Relaxed structures from a DFT study of a free-standing (100) film of 6 cation layers cut from monoclinic (P21/c) Hf0.5Zr0.5O2; Hf and Zr in alternate planes, with 2 × (O replaced by NH) on each face per 27 Å² cell

They can include metastable forms, forms that only their symmetry keeps from distorting, and reference structures, such as a clean host or a free molecule. Many lattices were held, and may come from another functional. Learned potentials proposed many of the starting structures, and made any amorphous part.

A film (4 H, 6 Hf, 4 N, 20 O and 6 Zr atoms), relaxed in r2SCAN+rVV10:
40
Lattice="5.2088 0 0 0 5.2685 0 0 0 30.4" pbc="T T F"
H 1.641 2.235 6.999
H 0.789 0.827 7.087
N 1.218 1.566 7.634
O 1.335 4.188 8.024
Zr 2.32 0.242 9.165
Hf 0.32 2.903 9.186
O 3.944 1.555 9.728
O 3.928 4.169 9.832
N 1.374 1.609 10.408
O 1.27 4.233 10.558
Zr 5.015 0.333 11.297
Hf 2.827 2.912 11.297
O 4.406 2.12 12.294
O 3.381 4.757 12.273
O 0.775 0.24 13.101
O 1.81 2.859 13.072
Hf 0.229 2.057 14.09
Zr 2.403 4.696 14.068
O 3.871 0.739 14.934
O 3.969 3.348 14.926
O 1.364 0.85 15.478
O 1.267 3.459 15.47
Hf 2.834 2.14 16.314
Zr 5.008 4.77 16.336
O 4.415 1.339 17.331
O 3.381 3.958 17.303
O 1.802 2.078 18.108
O 0.776 4.708 18.132
Hf 0.223 1.285 19.106
Zr 2.411 3.864 19.107
O 3.875 5.232 19.846
N 3.979 2.588 19.996
O 1.324 0.027 20.573
O 1.341 2.641 20.676
Hf 2.924 1.293 21.218
Zr 4.925 3.954 21.239
O 3.937 0.006 22.38
N 3.826 2.628 22.77
H 3.399 3.365 23.321
H 4.249 1.955 23.401

A film (4 H, 6 Hf, 4 N, 20 O and 6 Zr atoms), relaxed in r2SCAN+rVV10:
40
Lattice="5.2088 0 0 0 5.2685 0 0 0 30.4" pbc="T T F"
H 1.721 3.516 7.022
H 0.834 4.892 7.11
N 1.285 4.17 7.663
O 1.314 1.544 7.909
Zr 2.343 0.355 9.126
Hf 0.355 2.796 9.156
O 3.976 1.545 9.718
O 3.963 4.152 9.787
O 1.306 4.232 10.382
N 1.403 1.6 10.497
Zr 5.043 0.289 11.269
Hf 2.86 2.936 11.275
O 3.386 4.764 12.247
O 4.415 2.102 12.265
O 1.814 2.878 13.042
O 0.78 0.217 13.077
Hf 0.241 2.054 14.052
Zr 2.416 4.694 14.05
O 3.887 0.737 14.909
O 3.984 3.344 14.893
O 1.38 0.849 15.444
O 1.282 3.455 15.448
Hf 2.85 2.138 16.285
Zr 5.024 4.769 16.308
O 4.433 1.338 17.303
O 3.397 3.956 17.273
O 1.819 2.075 18.08
O 0.793 4.707 18.103
Hf 0.24 1.284 19.078
Zr 2.428 3.863 19.077
O 3.892 5.23 19.817
N 3.995 2.587 19.967
O 1.342 0.026 20.544
O 1.356 2.641 20.646
Hf 2.941 1.293 21.189
Zr 4.942 3.954 21.21
O 3.962 0.012 22.35
N 3.832 2.634 22.74
H 3.403 3.375 23.284
H 4.254 1.966 23.378

A film (4 H, 6 Hf, 4 N, 20 O and 6 Zr atoms), relaxed in r2SCAN+rVV10:
40
Lattice="5.2088 0 0 0 5.2685 0 0 0 30.3" pbc="T T F"
H 1.7 3.523 6.995
H 0.813 4.898 7.084
N 1.264 4.177 7.636
O 1.302 1.551 7.882
Zr 2.326 0.357 9.1
Hf 0.338 2.799 9.129
O 3.96 1.547 9.692
O 3.946 4.155 9.761
O 1.289 4.233 10.356
N 1.386 1.602 10.47
Zr 5.027 0.292 11.243
Hf 2.844 2.939 11.248
O 4.399 2.105 12.239
O 3.37 4.766 12.221
O 1.796 2.88 13.014
O 0.763 0.221 13.053
Hf 0.224 2.057 14.027
Zr 2.398 4.696 14.024
O 3.867 0.741 14.878
O 3.965 3.345 14.873
O 1.361 0.853 15.422
O 1.263 3.458 15.418
Hf 2.829 2.141 16.27
Zr 5.003 4.771 16.272
O 3.369 3.976 17.244
O 4.402 1.317 17.282
O 1.794 2.092 18.057
O 0.767 4.701 18.075
Hf 0.24 1.257 19.048
Zr 2.424 3.903 19.054
N 3.992 2.594 19.826
O 3.895 5.23 19.941
O 1.343 0.04 20.535
O 1.357 2.648 20.604
Hf 2.944 1.395 21.167
Zr 4.931 3.837 21.197
O 3.91 2.641 22.415
N 3.863 0.016 22.66
H 3.41 4.561 23.208
H 4.299 0.666 23.305
